Relaxed structures: GaAs0.5Sb0.5/Al0.25Ga0.75As0.125Sb0.875 on InAs(001)

Each layer is strained to the substrate's lattice, and an alloy is one quasirandom cell.

Bulk Al0.25Ga0.75As0.125Sb0.875, strained in its (001) plane (4 Al, 2 As, 12 Ga and 14 Sb atoms), relaxed in r2SCAN+rVV10:
32
Lattice="8.6069 0 0 0 8.6069 0 0 0 12.0954" pbc="T T T"
Al 0.013 8.606 0.731
Ga 4.292 0.014 0.762
Ga 4.308 4.29 0.79
Al 8.605 4.303 0.752
Sb 2.142 0.017 2.302
Sb 6.465 0.018 2.308
Sb 2.144 4.289 2.3
Sb 6.466 4.286 2.305
Ga 6.451 6.438 3.812
Ga 2.154 6.454 3.788
Ga 2.066 2.156 3.865
Ga 6.544 2.173 3.89
As 0.019 2.183 5.312
Sb 4.29 2.166 5.323
Sb 0.016 6.442 5.318
Sb 4.285 6.437 5.327
Al 0.008 0.121 6.712
Ga 4.303 0.004 6.805
Ga 0.081 4.216 6.8
Ga 4.204 4.293 6.88
Sb 2.143 0.017 8.289
Sb 6.468 0.017 8.29
As 2.132 4.272 8.277
Sb 6.459 4.284 8.289
Ga 2.164 2.243 9.739
Al 2.145 6.337 9.703
Ga 6.446 2.154 9.826
Ga 6.463 6.449 9.8
Sb 0.021 2.166 11.295
Sb 4.287 2.172 11.323
Sb 0.018 6.439 11.296
Sb 4.291 6.435 11.321

A superlattice of the two layers (6 Al, 17 As, 42 Ga and 31 Sb atoms), relaxed in r2SCAN:
96
Lattice="8.6069 0 0 0 8.6069 0 0 0 35.1924" pbc="T T T"
Ga 8.595 0.109 0.731
Ga 8.512 4.186 0.659
Ga 4.309 0.009 0.847
Ga 4.414 4.298 0.783
As 2.114 0.041 2.131
As 6.488 0.03 2.13
Sb 2.122 4.282 2.15
As 6.5 4.271 2.138
Ga 6.557 6.465 3.43
Ga 6.473 2.138 3.513
Ga 2.031 6.578 3.515
Ga 2.139 2.05 3.602
As 4.335 2.113 4.886
As 8.579 2.121 4.898
Sb 4.322 6.482 4.897
As 8.57 6.492 4.895
Ga 8.599 4.301 6.183
Ga 8.505 0.01 6.281
Ga 4.307 4.18 6.272
Ga 4.415 0.112 6.366
Sb 2.128 0.028 7.764
As 6.489 0.047 7.751
Sb 2.12 4.264 7.761
Sb 6.483 4.285 7.761
Ga 6.466 6.587 9.136
Ga 6.555 2.05 9.242
Ga 2.156 6.452 9.244
Ga 2.024 2.14 9.349
Sb 4.326 2.121 10.725
As 8.559 2.114 10.734
Sb 4.346 6.489 10.724
Sb 8.576 6.481 10.722
Ga 8.489 4.193 12.112
Ga 8.598 0.099 12.213
Ga 4.436 4.3 12.204
Ga 4.306 0.006 12.306
As 2.121 0.033 13.6
As 6.481 0.024 13.599
Sb 2.131 4.283 13.556
As 6.491 4.274 13.605
Ga 6.549 6.466 14.902
Ga 2.152 2.069 15.039
Ga 6.462 2.135 14.981
Ga 2.041 6.551 14.958
As 8.592 2.131 16.349
As 4.323 2.126 16.353
Sb 4.312 6.474 16.374
As 8.583 6.476 16.351
Al -0.001 4.295 17.638
Al 8.576 0.008 17.69
Ga 4.342 0.12 17.825
Ga 4.306 4.178 17.768
Sb 2.119 4.264 19.246
Sb 2.12 0.038 19.26
Sb 6.491 4.264 19.256
Sb 6.497 0.034 19.353
Ga 2.155 6.451 20.727
Ga 6.458 6.414 20.788
Ga 2.042 2.156 20.853
Ga 6.576 2.191 20.904
As 0.027 2.188 22.34
Sb 4.288 2.174 22.3
Sb 0.028 6.434 22.293
Sb 4.281 6.43 22.295
Al 0.01 0.108 23.713
Ga 4.304 0.003 23.785
Ga 0.088 4.227 23.81
Ga 4.199 4.296 23.87
Sb 2.149 0.011 25.29
Sb 6.466 0.012 25.294
As 2.137 4.277 25.282
Sb 6.456 4.29 25.294
Ga 2.164 2.246 26.743
Al 2.148 6.332 26.715
Ga 6.445 2.156 26.838
Ga 6.462 6.448 26.822
Sb 0.027 2.174 28.315
Sb 4.28 2.179 28.341
Sb 0.027 6.429 28.318
Sb 4.284 6.428 28.341
Al 0.038 8.604 29.838
Ga 4.265 0.013 29.866
Ga 4.306 4.292 29.926
Al 8.604 4.302 29.896
Sb 6.462 0.018 31.357
Sb 2.144 0.012 31.457
Sb 2.144 4.29 31.462
Sb 6.462 4.29 31.459
Ga 6.451 6.496 32.916
Ga 6.536 2.114 32.985
Ga 2.065 2.153 33.038
Ga 2.155 6.454 32.973
As 8.581 2.129 34.432
Sb 4.323 2.135 34.477
Sb 4.327 6.475 34.483
Sb 8.584 6.471 34.464
